Relaxed structures: Ba4TiRu3O12

In Ba4TiRu3O12, one Ba atom in 8 (site 2 of 2) was replaced by K or La. All runs used one cell of 40 atoms, in which the atoms and the lattice relaxed.

K substituting for Ba (site 2 of 2) in Ba4TiRu3O12 (R-3m), 1 in 8, spin-polarized, relaxed in r2SCAN:
40
Lattice="5.7127 0 0 -2.8563 -4.9473 0 2.8563 1.6491 -19.0066" pbc="T T T"
O 5.713 -1.678 -17.856
O 4.26 0.839 -17.856
O 7.165 0.839 -17.856
Ba 2.856 -1.649 -17.769
Ru 5.713 0 -16.859
O 2.856 -3.441 -15.516
O 1.304 -0.753 -15.516
O 4.408 -0.753 -15.516
Ba 0 -3.298 -15.45
Ru 5.713 0 -14.196
Ba 2.856 -1.649 -13.11
O 5.713 -1.566 -12.963
O 4.356 0.783 -12.963
O 7.069 0.783 -12.963
Ru 5.713 0 -11.736
Ba 0 -3.298 -10.758
O 2.856 -3.284 -10.625
O 1.44 -0.832 -10.625
O 4.272 -0.832 -10.625
Ti 2.856 -1.649 -9.493
O 1.442 -2.466 -8.387
O 4.271 -2.466 -8.387
O 2.856 -0.016 -8.387
Ba 5.713 0 -8.241
Ru 0 -3.298 -7.269
O -1.36 -4.083 -6.052
O 1.36 -4.083 -6.052
O 0 -1.728 -6.052
Ba 2.856 -1.649 -5.86
Ru 0 -3.298 -4.818
O 1.289 -2.554 -3.503
O 4.424 -2.554 -3.503
Ba 5.713 0 -3.511
O 2.856 0.161 -3.503
Ru 0 -3.298 -2.158
K 2.856 -1.649 -1.305
O -1.446 -4.133 -1.109
O 1.446 -4.133 -1.109
O 0 -1.628 -1.109
Ti 5.713 0 -0.06

K substituting for Ba (site 2 of 2) in Ba4TiRu3O12 (R-3m), 1 in 8, spin-polarized, relaxed in PBEsol (doubtful):
40
Lattice="5.662 0 0 -2.831 -4.9034 0 2.831 1.6345 -18.8261" pbc="T T T"
O 5.662 -1.658 -17.692
O 4.226 0.829 -17.692
O 7.098 0.829 -17.692
Ba 2.831 -1.634 -17.621
Ru 5.662 0 -16.657
O 2.831 -3.359 -15.378
O 1.337 -0.772 -15.378
O 4.325 -0.772 -15.378
Ba 0 -3.269 -15.32
Ru 5.662 0 -14.135
Ba 2.831 -1.634 -13.006
O 5.662 -1.539 -12.875
O 4.329 0.769 -12.875
O 6.995 0.769 -12.875
Ru 5.662 0 -11.608
Ba 0 -3.269 -10.681
O 2.831 -3.254 -10.522
O 1.429 -0.825 -10.522
O 4.233 -0.825 -10.522
Ti 2.831 -1.634 -9.414
O 1.425 -2.446 -8.303
O 4.237 -2.446 -8.303
O 2.831 -0.011 -8.303
Ba 5.662 0 -8.147
Ru 0 -3.269 -7.212
O -1.344 -4.045 -5.965
O 1.344 -4.045 -5.965
O 0 -1.717 -5.965
Ba 2.831 -1.634 -5.806
Ru 0 -3.269 -4.718
O 1.308 -2.514 -3.466
O 4.354 -2.514 -3.466
O 2.831 0.124 -3.466
Ba 5.662 0 -3.446
Ru 0 -3.269 -2.153
K 2.831 -1.634 -1.257
O -1.422 -4.09 -1.102
O 1.422 -4.09 -1.102
O 0 -1.627 -1.102
Ti 5.662 0 -0.024

La substituting for Ba (site 2 of 2) in Ba4TiRu3O12 (R-3m), 1 in 8, spin-polarized, relaxed in r2SCAN:
40
Lattice="5.7054 -0.006 -0.0421 -2.8476 -4.9468 0.0311 2.9918 1.6858 -18.8925" pbc="T T T"
O 5.906 -1.539 -17.976
O 4.527 0.885 -18.017
O 7.393 0.918 -17.695
Ba 2.993 -1.603 -17.594
Ru 5.863 0.055 -16.741
O 4.475 -0.733 -15.533
O 2.947 -3.367 -15.426
O 1.433 -0.753 -15.401
Ba 0.096 -3.265 -15.187
Ru 5.779 0.019 -14.203
Ba 2.923 -1.63 -13.001
O 5.766 -1.546 -12.94
O 4.419 0.796 -12.942
O 7.121 0.795 -12.93
Ru 5.771 0.015 -11.686
Ba 0.078 -3.276 -10.674
O 2.924 -3.263 -10.555
O 4.33 -0.817 -10.588
O 1.511 -0.816 -10.545
Ti 2.934 -1.628 -9.438
O 1.549 -2.435 -8.297
O 4.36 -2.434 -8.34
O 2.951 0.003 -8.329
Ba 5.794 0.022 -8.2
Ru 0.099 -3.271 -7.209
O -1.228 -4.033 -5.931
O 1.418 -4.037 -5.909
O 0.102 -1.745 -5.913
Ba 2.937 -1.626 -5.862
Ru 0.076 -3.279 -4.62
Ba 5.739 0.001 -3.703
O 4.344 -2.449 -3.463
O 2.894 0.022 -3.414
O 1.417 -2.498 -3.214
Ru -0.066 -3.326 -2.183
La 2.931 -1.622 -1.369
O -1.632 -4.164 -1.27
O -0.24 -1.672 -1.058
O 1.234 -4.292 -1.019
Ti 5.677 -0.01 -0.044

La substituting for Ba (site 2 of 2) in Ba4TiRu3O12 (R-3m), 1 in 8, spin-polarized, relaxed in PBEsol (doubtful):
40
Lattice="5.6527 -0.0003 -0.0559 -2.8261 -4.8947 0.0428 3.0118 1.6884 -18.8374" pbc="T T T"
O 4.557 0.895 -17.992
O 5.911 -1.484 -17.944
O 7.385 0.94 -17.633
Ba 3.011 -1.564 -17.533
Ru 5.861 0.081 -16.707
O 4.469 -0.706 -15.499
O 2.951 -3.3 -15.366
O 1.466 -0.735 -15.337
Ba 0.125 -3.215 -15.124
Ru 5.758 0.039 -14.174
Ba 2.922 -1.597 -12.942
O 5.738 -1.517 -12.924
O 4.4 0.805 -12.925
O 7.086 0.807 -12.906
Ru 5.74 0.03 -11.654
Ba 0.099 -3.229 -10.63
O 4.312 -0.793 -10.561
O 2.915 -3.219 -10.513
O 1.512 -0.793 -10.501
Ti 2.934 -1.595 -9.412
O 1.561 -2.394 -8.26
O 4.357 -2.392 -8.322
O 2.956 0.028 -8.31
Ba 5.769 0.04 -8.191
Ru 0.127 -3.22 -7.177
O -1.204 -3.985 -5.905
O 1.439 -3.984 -5.87
O 0.128 -1.7 -5.875
Ba 2.933 -1.595 -5.869
Ru 0.089 -3.235 -4.61
Ba 5.689 0.005 -3.705
O 4.297 -2.432 -3.488
O 2.859 0.028 -3.433
O 1.406 -2.473 -3.203
Ru -0.086 -3.298 -2.161
La 2.885 -1.61 -1.364
O -1.649 -4.133 -1.28
O 1.201 -4.246 -0.999
O -0.254 -1.674 -1.041
Ti 5.619 -0.003 -0.062
